Relaxed structures from a DFT study of P on In's site near the interface of Al2O3 on In-terminated InP(001)

They can include metastable forms and reference structures, such as a clean host or a free molecule. Learned potentials proposed many of the starting structures, and made any amorphous part.

A periodic cell (Al58H2In55O98P49), relaxed in r2SCAN:
262
Lattice="11.8136 0 0 0 11.8136 0 0.3338 0.4991 31.6408" pbc="T T T"
In 6.48 5.674 0.013
In 0.495 0.129 0.058
O 7.893 10.856 0.069
In 9.019 3.03 0.157
In 2.771 3.279 0.206
In 11.51 6.298 0.177
In 6.068 0.055 0.372
In 8.921 9.236 0.877
In 2.942 9.11 1.016
P 4.509 4.754 1.541
P 7.403 1.782 1.691
P 10.288 4.655 1.701
P 1.526 1.721 1.814
P 1.353 7.431 1.848
P 7.31 7.5 1.753
P 10.627 10.793 1.855
P 4.561 10.679 2.026
In 5.888 3.288 3.14
In 8.951 0.324 3.204
In 11.824 3.216 3.191
In 3.06 6.089 3.214
In 8.84 6.118 3.25
In 11.845 9.133 3.316
In 2.967 0.354 3.379
In 5.974 9.017 3.355
P 4.515 1.815 4.748
P 10.345 1.812 4.748
P 1.526 4.659 4.695
P 7.36 4.677 4.736
P 10.338 7.617 4.721
P 7.477 10.607 4.693
P 4.403 7.625 4.774
P 1.53 10.598 4.792
In 5.97 0.267 6.182
In 11.82 0.294 6.196
In 2.985 3.231 6.227
In 8.866 3.252 6.231
In 5.923 6.173 6.227
In 11.864 6.166 6.175
In 8.903 9.131 6.209
In 2.983 9.141 6.273
P 1.49 1.762 7.692
P 7.4 1.762 7.699
P 4.438 4.719 7.709
P 10.359 4.736 7.692
P 1.477 7.662 7.701
P 7.393 7.683 7.687
P 4.47 10.641 7.705
P 10.35 10.631 7.687
In 2.96 0.293 9.179
In 8.873 0.29 9.172
In 11.829 3.247 9.17
In 5.933 3.257 9.173
In 2.965 6.199 9.172
In 8.884 6.227 9.169
In 5.925 9.153 9.189
In 11.811 9.154 9.167
P 4.446 1.789 10.638
P 10.334 1.784 10.649
P 1.468 4.758 10.65
P 7.389 4.771 10.652
P 4.443 7.659 10.66
P 10.341 7.702 10.673
P 7.395 10.64 10.661
P 1.437 10.653 10.655
In 5.933 0.337 12.122
In 2.978 3.292 12.084
In 8.888 3.31 12.109
In 2.906 9.127 12.067
In 11.748 0.29 12.172
In 5.931 6.228 12.193
In 11.812 6.223 12.159
In 8.857 9.172 12.155
P 1.431 1.878 13.522
P 4.394 10.62 13.473
P 7.417 1.848 13.581
P 4.436 4.711 13.646
P 10.331 4.765 13.648
P 1.449 7.725 13.64
P 7.423 7.71 13.686
P 10.232 10.666 13.7
In 2.858 0.282 14.836
In 5.905 9.291 15.026
In 6.008 3.304 15.122
In 11.813 3.289 15.123
In 2.949 6.228 15.071
In 11.695 9.123 15.142
In 8.829 0.468 15.202
In 8.892 6.205 15.211
P 4.467 1.562 16.374
P 1.346 10.794 16.395
P 4.545 7.666 16.46
P 1.467 4.822 16.593
P 7.025 11.02 16.584
P 10.438 1.811 16.655
P 7.453 4.667 16.711
P 10.371 7.638 16.777
In 2.988 9.273 17.511
In 8.646 9.313 17.573
In 2.925 3.074 17.653
P 4.863 11.698 17.783
In 6.266 6.521 17.96
In 0.253 0.501 18.184
In 9.066 3.246 18.297
O 1.484 7.994 18.378
In 0.348 6.25 18.508
O 7.22 8.188 18.611
O 1.553 2.006 18.826
H 9.961 4.603 18.966
O 4.392 3.299 19.128
O 8.32 1.617 19.165
O 4.549 0.389 19.261
O 2.575 10.225 19.398
O 8.551 10.247 19.465
O 3.417 5.999 19.649
Al 1.269 9.015 19.779
O 0.778 4.597 19.921
Al 4.625 4.826 19.966
O 6.101 5.807 19.955
Al 7.067 9.272 20.029
O 11.364 9.316 20.03
O 11.539 11.761 20.098
O 5.439 9.836 20.177
Al 1.139 2.911 20.271
Al 3.969 10.673 20.419
Al 10.071 10.653 20.359
O 11.682 6.919 20.637
Al 4.473 2.324 20.7
Al 8.054 1.407 20.861
O 6.302 2.155 20.996
O 11.406 2.464 20.993
Al 3.103 6.813 21.124
O 2.228 8.304 21.119
O 2.635 2.886 21.251
O 9.576 0.42 21.392
Al 0.458 5.485 21.399
O 7.237 8.131 21.419
O 4.787 3.989 21.545
Al 6.21 6.676 21.544
Al 10.924 8.324 21.529
O 8.55 3.067 21.723
O 9.556 9.573 21.698
Al 11.359 0.78 21.809
O 4.32 0.956 21.977
O 7.337 11.893 22.03
Al 10.267 3.246 22.143
Al 6.75 3.622 22.076
O 2.128 5.641 22.125
O 4.543 6.882 22.146
O 3.114 10.582 22.051
O 10.945 4.868 22.41
O 1.235 0.889 22.508
O 6.924 5.381 22.539
Al 3.046 4.064 22.591
Al 5.975 0.966 22.67
O 9.846 7.355 22.662
Al 8.454 8.528 22.726
O 0.299 9.012 22.711
Al 2.104 9.201 22.679
Al 2.867 12.15 22.879
Al 8.948 11.441 22.995
O 10.848 11.451 23.293
O 10.971 2.255 23.431
O 6.426 2.576 23.471
O 1.578 3.701 23.743
Al 10.243 5.982 23.658
O 4.133 4.709 23.843
O 2.85 8.046 23.819
Al 1.018 2.009 23.927
Al 3.785 6.518 23.948
O 8.489 9.94 23.908
Al 11.738 10.169 24.033
O 8.773 1.067 24.116
O 7.568 7.638 24.052
Al 7.265 5.93 24.224
O 1.726 10.252 24.311
O 2.877 1.254 24.404
O 8.936 5.114 24.433
O 6.093 12.163 24.474
O 11.7 6.32 24.619
Al 7.254 1.681 24.73
Al 1.149 5.051 24.885
O 5.242 6.743 24.913
Al 10.264 1.542 25.054
Al 2.362 8.906 25.299
Al 8.127 8.893 25.323
O 12.075 1.358 25.38
Al 5 4.624 25.394
O 6.762 4.706 25.395
O 2.597 5.873 25.402
O 10.946 9.491 25.447
O 6.308 9.496 25.585
O 9.402 7.519 25.777
Al 8.482 4.049 25.89
Al 11.328 7.707 25.91
Al 3.692 1.396 25.994
O 10.168 3.227 25.965
Al 6.034 11.191 25.975
O 4.581 2.98 26.098
Al 5.367 8.094 26.076
O 7.754 2.426 26.196
O 1.209 8.242 26.43
O 3.696 8.679 26.41
O 9.707 12.209 26.449
O 1.005 4.216 26.454
O 4.536 11.789 26.662
O 8.548 9.66 26.923
Al 10.227 10.459 26.899
Al 0.74 0.91 26.976
O 4.479 5.302 27.056
O 2.381 1.406 27.235
Al 11.375 3.521 27.233
Al 2.595 5.027 27.154
O 11.063 6.466 27.218
O 12.045 11.115 27.247
Al 9.299 6.577 27.259
O 6.528 7.406 27.277
O 6.901 12.014 27.338
O 8.627 4.974 27.432
Al 8.39 1.219 27.534
Al 2.568 8.019 27.795
Al 4.805 3.598 27.874
O 11.524 1.924 28.029
O 1.902 6.351 28.137
Al 5.53 6.28 28.31
Al 7.626 8.796 28.274
O 3.058 3.729 28.365
O 10.787 9.369 28.426
Al 5.367 12.1 28.473
O 4.874 2.011 28.573
Al 12.059 6.064 28.578
O 4.122 7.492 28.604
O 6.067 9.645 28.646
O 8.553 2.604 28.719
O 6.148 4.57 28.659
O 8.818 7.412 28.68
O 11.641 4.36 28.817
Al 0.384 10.313 28.785
Al 3.053 1.862 28.888
Al 7.875 4.185 28.904
O 1.971 9.464 28.889
O 9.197 12.048 28.978
O 3.665 11.884 29.271
Al 10.628 1.169 29.395
Al 5.154 8.52 29.603
Al 9.993 8.351 29.685
O 11.438 7.048 29.82
O 8.454 9.489 29.783
O 11.759 11.661 29.904
O 6.119 7.06 29.951
Al 3.007 10.469 29.97
Al 8.021 11.165 29.96
O 6.432 12.001 29.968
O 1.741 2.095 30.116
Al 0.568 3.436 30.161
O 8.132 4.781 30.606
O 10.905 2.428 30.716
O 4.162 9.358 30.738
H 4.314 2.942 30.896
O 1.282 4.69 31.175
O 10.392 8.444 31.432
O 2.119 10.848 31.431

A periodic cell (Al58H2In55O98P49), relaxed in r2SCAN:
262
Lattice="11.8136 0 0 0 11.8136 0 0.3338 0.4991 31.6408" pbc="T T T"
In 6.477 5.758 -0.001
In 0.523 0.148 0.102
O 7.914 10.869 0.122
In 8.996 3.094 0.161
In 2.768 3.343 0.211
In 11.51 6.346 0.17
In 6.088 0.07 0.44
In 8.954 9.268 0.946
In 2.965 9.114 1.026
P 4.532 4.799 1.504
P 7.422 1.824 1.69
P 10.303 4.694 1.684
P 1.561 1.763 1.816
P 1.371 7.441 1.835
P 7.324 7.532 1.752
P 10.665 10.833 1.865
P 4.567 10.688 2.037
In 5.91 3.338 3.114
In 8.987 0.374 3.192
In 0.035 3.258 3.171
In 3.093 6.113 3.194
In 8.868 6.15 3.233
In 0.082 9.162 3.3
In 2.999 0.395 3.374
In 6.003 9.046 3.359
P 4.565 1.849 4.707
P 10.389 1.847 4.719
P 1.575 4.678 4.657
P 7.398 4.703 4.698
P 4.441 7.639 4.748
P 10.384 7.644 4.673
P 7.532 10.635 4.652
P 1.578 10.623 4.759
In 6.034 0.307 6.126
In 0.111 6.202 6.117
In 11.874 0.326 6.151
In 3.039 3.255 6.189
In 8.91 3.289 6.191
In 5.981 6.199 6.192
In 3.037 9.173 6.234
In 8.97 9.162 6.163
P 1.553 1.778 7.633
P 7.459 1.789 7.64
P 4.51 4.729 7.649
P 10.431 4.765 7.61
P 1.536 7.686 7.636
P 7.475 7.703 7.619
P 4.544 10.675 7.621
P 10.426 10.654 7.627
In 3.048 0.321 9.104
In 8.95 0.321 9.091
In 6.005 3.281 9.126
In 11.892 3.279 9.089
In 3.04 6.224 9.085
In 8.985 6.255 9.095
In 6.008 9.19 9.089
In 11.896 9.187 9.109
P 1.547 4.78 10.54
P 4.556 7.669 10.523
P 4.508 1.815 10.57
P 10.41 1.809 10.55
P 7.513 4.78 10.557
P 10.426 7.734 10.599
P 1.583 10.64 10.57
P 7.474 10.668 10.55
In 6.016 0.348 12.016
In 11.887 0.323 12.003
In 3.043 3.341 12.008
In 8.972 3.306 12.049
In 6.07 6.273 12.047
In 3.074 9.114 11.986
In 11.935 6.261 12.052
In 8.912 9.199 12.056
P 1.496 1.893 13.405
P 4.552 10.599 13.393
P 7.412 1.902 13.486
P 4.574 4.793 13.465
P 10.424 4.828 13.511
P 1.648 7.686 13.543
P 10.387 10.692 13.484
P 7.447 7.78 13.599
In 3.08 0.399 14.674
In 8.884 0.414 14.895
In 11.812 9.096 14.894
In 0.171 3.452 14.974
In 3.171 6.214 15.029
In 9.01 6.334 15.03
In 5.81 3.231 15.061
In 6.019 9.368 15.083
P 1.477 10.817 16.121
P 4.845 1.212 16.235
P 10.352 1.976 16.288
P 2.146 4.285 16.354
P 7.414 4.795 16.471
P 10.715 7.481 16.525
P 4.646 7.787 16.613
P 7.547 10.841 16.556
In 9.325 9.311 17.435
In 2.74 9.175 17.515
In 11.813 0.453 17.629
In 8.918 3.293 17.845
In 3.212 1.895 17.938
In 6.54 6.631 17.994
In 1.519 5.613 18.287
O 1.453 7.655 18.337
O 10.287 11.034 18.476
O 1.189 1.966 18.624
O 7.941 8.039 18.698
P 6.714 11.724 18.686
O 7.82 0.992 19.147
O 4.367 3.064 19.197
O 1.962 10.017 19.258
H 9.307 3.765 19.436
O 7.036 10.483 19.611
O 3.259 5.782 19.658
O 3.321 0.708 19.838
Al 1.004 8.504 19.805
O 0.606 4.536 19.853
Al 4.552 4.611 19.905
O 5.947 5.749 19.883
Al 0.975 2.811 20.177
Al 7.718 8.972 20.15
Al 10.639 10.979 20.192
O 11.368 9.382 20.251
Al 2.115 11.353 20.368
O 0.361 11.838 20.614
O 11.746 7.058 20.723
Al 4.158 2.024 20.806
Al 7.929 1.251 20.958
O 11.299 2.453 21.04
O 6.115 1.93 21.11
Al 2.999 6.668 21.148
O 2.232 8.197 21.09
O 2.442 2.888 21.237
O 9.116 9.269 21.212
Al 0.305 5.479 21.307
O 9.64 12.112 21.278
O 6.957 8.007 21.432
Al 6.043 6.502 21.519
O 8.405 2.919 21.646
O 4.682 3.9 21.559
Al 10.776 8.322 21.567
O 2.585 10.673 21.968
Al 11.4 0.917 22.114
Al 10.119 3.235 22.124
Al 6.548 3.499 22.087
O 1.97 5.554 22.096
O 4.417 6.748 22.15
O 7.342 11.88 22.209
O 10.78 4.886 22.335
O 4.165 0.946 22.42
O 6.822 5.278 22.534
Al 2.938 4.024 22.58
Al 1.966 9.124 22.588
O 9.733 7.365 22.683
Al 8.269 8.422 22.696
Al 5.876 0.912 22.81
O 1.221 1.009 22.842
O 11.981 8.976 22.816
Al 8.924 11.46 23.063
Al 2.729 11.981 23.206
O 10.785 11.426 23.334
O 10.77 2.243 23.438
O 6.389 2.545 23.556
Al 10.164 5.977 23.663
O 1.542 3.725 23.843
O 2.788 8.067 23.78
O 8.545 9.844 23.784
O 4.036 4.672 23.869
Al 3.706 6.498 23.985
O 7.491 7.605 24.076
Al 11.722 10.192 24.096
O 8.725 1.01 24.226
Al 1.216 2.053 24.235
Al 7.149 5.896 24.216
O 1.731 10.339 24.341
O 8.849 5.113 24.426
O 11.632 6.316 24.611
O 6.06 12.14 24.616
O 2.805 1.192 24.713
Al 7.212 1.66 24.819
Al 1.099 5.093 24.929
O 5.204 6.752 24.866
Al 10.203 1.619 25.124
Al 2.354 8.931 25.271
Al 8.138 8.888 25.296
Al 4.939 4.545 25.399
O 6.69 4.693 25.417
O 2.542 5.935 25.415
O 11.999 1.485 25.508
O 10.916 9.528 25.495
O 6.324 9.504 25.562
O 9.385 7.532 25.751
Al 8.423 4.083 25.916
Al 11.301 7.732 25.901
O 10.126 3.304 26.01
Al 5.365 8.099 26.029
Al 6.046 11.163 26.107
Al 3.709 1.358 26.215
O 7.741 2.452 26.247
O 4.569 2.949 26.17
O 1.191 8.275 26.396
O 3.692 8.695 26.367
O 9.694 0.45 26.53
O 0.987 4.25 26.501
O 4.539 11.73 26.822
O 8.529 9.694 26.891
Al 10.207 10.507 26.937
O 4.441 5.304 27.039
Al 0.71 0.962 27.079
Al 2.572 5.056 27.2
O 11.039 6.505 27.218
O 6.509 7.423 27.245
Al 11.341 3.563 27.278
Al 9.27 6.615 27.253
O 12.034 11.153 27.262
O 2.356 1.412 27.395
O 8.572 5.029 27.441
O 6.911 12.045 27.426
Al 8.378 1.27 27.613
Al 2.553 8.056 27.773
Al 4.784 3.623 27.922
O 11.49 1.984 28.104
O 1.873 6.401 28.14
Al 5.507 6.313 28.289
Al 7.599 8.844 28.259
O 3.048 3.772 28.424
O 10.757 9.434 28.448
O 4.862 2.025 28.604
Al 12.031 6.115 28.589
O 4.103 7.518 28.574
O 6.019 9.687 28.588
Al 5.363 12.1 28.57
O 6.111 4.616 28.678
O 8.799 7.469 28.662
O 8.506 2.667 28.768
Al 0.375 10.35 28.802
Al 7.842 4.249 28.929
O 11.61 4.417 28.851
O 1.968 9.505 28.872
Al 3.054 1.903 29.018
O 9.195 12.117 29.061
O 3.668 11.935 29.404
Al 10.637 1.207 29.474
Al 5.132 8.556 29.569
Al 9.959 8.402 29.694
O 11.417 7.116 29.815
O 8.408 9.532 29.764
O 6.117 7.117 29.914
O 11.781 11.699 29.925
Al 2.985 10.486 30
Al 8.033 11.205 30.021
O 6.432 12.005 30.039
O 1.705 2.145 30.183
Al 0.54 3.492 30.203
O 8.122 4.863 30.61
O 4.152 9.367 30.728
O 10.888 2.484 30.761
H 4.255 2.974 30.851
O 1.277 4.76 31.178
O 10.369 8.492 31.432
O 2.085 10.821 31.46

A periodic cell (Al58H2In55O98P49, charge -1, net moment 1 μB), relaxed in r2SCAN:
262
Lattice="11.8136 0 0 0 11.8136 0 0.3338 0.4991 31.6408" pbc="T T T"
In 6.463 5.705 0.01
In 0.502 0.135 0.08
In 8.99 3.043 0.145
O 7.88 10.852 0.104
In 2.766 3.294 0.215
In 11.503 6.294 0.173
In 6.054 0.049 0.412
In 8.914 9.231 0.899
In 2.935 9.094 1.015
P 4.515 4.753 1.532
P 7.405 1.78 1.691
P 10.282 4.643 1.69
P 1.541 1.717 1.817
P 1.353 7.41 1.838
P 7.309 7.487 1.758
P 10.639 10.778 1.849
P 4.552 10.65 2.038
In 5.889 3.279 3.135
In 8.96 0.307 3.189
In 11.817 3.197 3.181
In 3.061 6.069 3.206
In 8.841 6.094 3.248
In 0.038 9.111 3.31
In 2.967 0.335 3.387
In 5.974 8.99 3.361
P 4.535 1.785 4.733
P 10.361 1.773 4.731
P 1.541 4.621 4.668
P 7.372 4.643 4.727
P 10.354 7.582 4.702
P 7.505 10.568 4.662
P 4.415 7.583 4.763
P 1.544 10.56 4.782
In 6.001 0.222 6.15
In 11.833 0.251 6.19
In 2.995 3.193 6.211
In 8.875 3.199 6.216
In 0.069 6.121 6.152
In 5.933 6.128 6.225
In 8.919 9.088 6.196
In 3.001 9.097 6.263
P 10.394 4.666 7.645
P 1.517 1.71 7.665
P 7.428 1.691 7.672
P 4.455 4.662 7.691
P 1.508 7.597 7.668
P 7.419 7.63 7.662
P 4.52 10.585 7.657
P 10.376 10.572 7.667
In 3.021 0.24 9.128
In 5.942 3.17 9.143
In 8.914 6.143 9.119
In 11.844 9.08 9.139
In 8.902 0.223 9.166
In 11.85 3.187 9.153
In 2.982 6.138 9.166
In 5.955 9.098 9.172
P 4.463 1.722 10.623
P 10.374 1.712 10.626
P 1.495 4.68 10.632
P 7.431 4.664 10.573
P 4.477 7.596 10.625
P 10.394 7.58 10.605
P 1.526 10.57 10.561
P 7.429 10.567 10.643
In 11.884 0.223 12.074
In 5.968 0.275 12.112
In 2.98 3.209 12.099
In 8.894 3.22 12.091
In 5.967 6.105 12.103
In 8.898 9.029 12.079
In 2.951 9.072 12.053
In 11.837 6.127 12.161
P 1.449 1.787 13.548
P 4.44 10.55 13.457
P 10.451 10.465 13.477
P 7.452 1.764 13.572
P 4.482 4.643 13.592
P 10.347 4.655 13.639
P 7.492 7.514 13.571
P 1.501 7.637 13.603
In 2.955 0.24 14.87
In 6.03 9.136 14.882
In 8.993 11.969 14.89
In 3.006 6.154 15.038
In 5.978 3.21 15.139
In 11.767 9.012 15.146
In 11.744 3.153 15.174
In 8.906 6.074 15.232
P 7.269 10.803 16.248
P 4.445 1.563 16.422
P 4.584 7.642 16.417
P 1.393 10.742 16.376
P 1.45 4.773 16.527
P 10.336 1.542 16.616
P 7.439 4.574 16.77
P 10.409 7.522 16.79
In 3.024 9.227 17.499
In 8.683 9.244 17.531
In 2.912 3.071 17.626
In 8.027 2.124 17.759
In 6.302 6.525 17.942
In 0.292 0.442 18.163
P 5.12 12.029 18.259
In 0.416 6.233 18.413
O 1.511 7.975 18.372
O 6.467 0.852 18.628
O 7.19 8.232 18.627
O 1.452 2.061 18.78
O 4.373 3.335 19.116
O 2.544 10.204 19.362
O 8.54 10.312 19.415
H 8.608 1.954 19.51
O 4.187 0.638 19.619
O 3.349 5.996 19.667
Al 1.248 8.993 19.761
O 0.637 4.628 19.889
Al 4.584 4.841 19.965
O 6.046 5.851 19.961
Al 7.023 9.362 19.995
O 11.351 9.353 20.005
O 11.492 11.804 20.106
Al 1.067 2.948 20.236
O 5.421 10.005 20.217
Al 10.049 10.668 20.331
Al 3.875 10.747 20.407
O 11.696 6.989 20.647
Al 4.404 2.264 20.662
Al 8.005 1.486 21.047
O 6.304 2.218 21.01
O 11.37 2.499 21.041
Al 3.058 6.831 21.13
O 2.222 8.344 21.126
O 2.561 2.934 21.212
O 9.517 0.473 21.393
Al 0.412 5.529 21.38
O 7.184 8.207 21.411
O 4.737 3.994 21.549
Al 6.17 6.734 21.528
Al 10.911 8.366 21.521
O 9.534 9.609 21.675
Al 11.342 0.803 21.788
O 8.518 3.118 21.814
O 3.064 10.664 22.049
Al 6.656 3.686 22.106
O 2.08 5.657 22.12
O 4.502 6.911 22.147
O 7.295 11.974 22.139
O 4.277 1.122 22.187
Al 10.246 3.292 22.192
O 10.909 4.923 22.415
O 1.195 0.937 22.547
Al 3.022 4.078 22.564
O 6.87 5.444 22.552
O 9.82 7.406 22.659
Al 8.424 8.577 22.707
O 0.279 9.069 22.706
Al 2.088 9.252 22.669
Al 5.914 1.023 22.788
Al 2.825 0.388 22.939
Al 8.933 11.495 23.031
O 10.821 11.497 23.274
O 10.938 2.339 23.504
O 6.409 2.64 23.525
Al 10.209 6.037 23.663
O 1.568 3.732 23.758
O 4.105 4.738 23.845
O 2.832 8.089 23.813
Al 3.775 6.554 23.944
O 8.486 9.984 23.906
Al 0.973 2.056 23.96
Al 11.721 10.222 24.025
O 7.56 7.696 24.056
O 8.762 1.112 24.165
Al 7.198 5.998 24.239
O 1.708 10.296 24.314
O 2.799 1.258 24.493
O 8.898 5.183 24.453
O 6.076 0.417 24.561
O 11.677 6.364 24.621
Al 7.248 1.741 24.777
Al 1.134 5.095 24.876
O 5.249 6.803 24.884
Al 10.239 1.617 25.105
Al 2.346 8.945 25.29
Al 8.124 8.941 25.32
O 12.039 1.408 25.422
Al 4.976 4.6 25.383
O 6.73 4.745 25.403
O 2.579 5.924 25.398
O 10.935 9.546 25.447
O 6.305 9.549 25.597
O 9.397 7.575 25.784
Al 8.455 4.114 25.903
Al 11.315 7.752 25.907
Al 3.666 1.403 26.039
O 10.143 3.293 26.007
Al 6.032 11.231 26.037
O 4.565 2.983 26.117
Al 5.361 8.14 26.062
O 7.743 2.487 26.239
O 1.195 8.287 26.429
O 3.686 8.716 26.398
O 9.69 0.45 26.494
O 0.994 4.262 26.456
O 4.525 11.809 26.724
O 8.54 9.711 26.925
Al 10.22 10.506 26.906
Al 0.729 0.95 27.003
O 4.466 5.324 27.033
Al 2.583 5.066 27.148
Al 11.373 3.565 27.25
O 11.052 6.505 27.218
O 2.368 1.43 27.288
Al 9.289 6.623 27.259
O 6.52 7.444 27.263
O 12.033 11.153 27.256
O 8.595 5.033 27.446
O 6.897 12.064 27.39
Al 8.378 1.275 27.581
Al 2.562 8.057 27.783
Al 4.788 3.631 27.883
O 11.518 1.969 28.054
O 1.896 6.392 28.13
Al 5.519 6.315 28.29
Al 7.622 8.842 28.275
O 3.045 3.771 28.371
O 10.779 9.408 28.432
Al 5.357 12.142 28.517
O 4.865 2.053 28.6
Al 12.054 6.106 28.573
O 4.117 7.523 28.587
O 6.057 9.678 28.642
O 6.123 4.612 28.662
O 8.81 7.457 28.681
O 8.523 2.658 28.757
O 11.638 4.404 28.831
Al 0.384 10.341 28.786
Al 3.046 1.904 28.926
Al 7.851 4.238 28.915
O 1.975 9.501 28.881
O 9.192 12.106 29.028
O 3.662 11.928 29.323
Al 10.644 1.196 29.421
Al 5.148 8.546 29.591
Al 9.986 8.384 29.69
O 11.449 7.095 29.816
O 8.449 9.53 29.782
O 6.112 7.091 29.939
O 11.773 11.686 29.911
Al 3.003 10.494 29.982
Al 8.02 11.202 29.992
O 6.425 12.025 30.003
O 1.727 2.132 30.138
Al 0.556 3.472 30.177
O 8.116 4.826 30.612
O 10.9 2.46 30.728
O 4.157 9.374 30.733
H 4.286 2.96 30.874
O 1.277 4.723 31.189
O 10.366 8.44 31.438
O 2.106 10.841 31.443
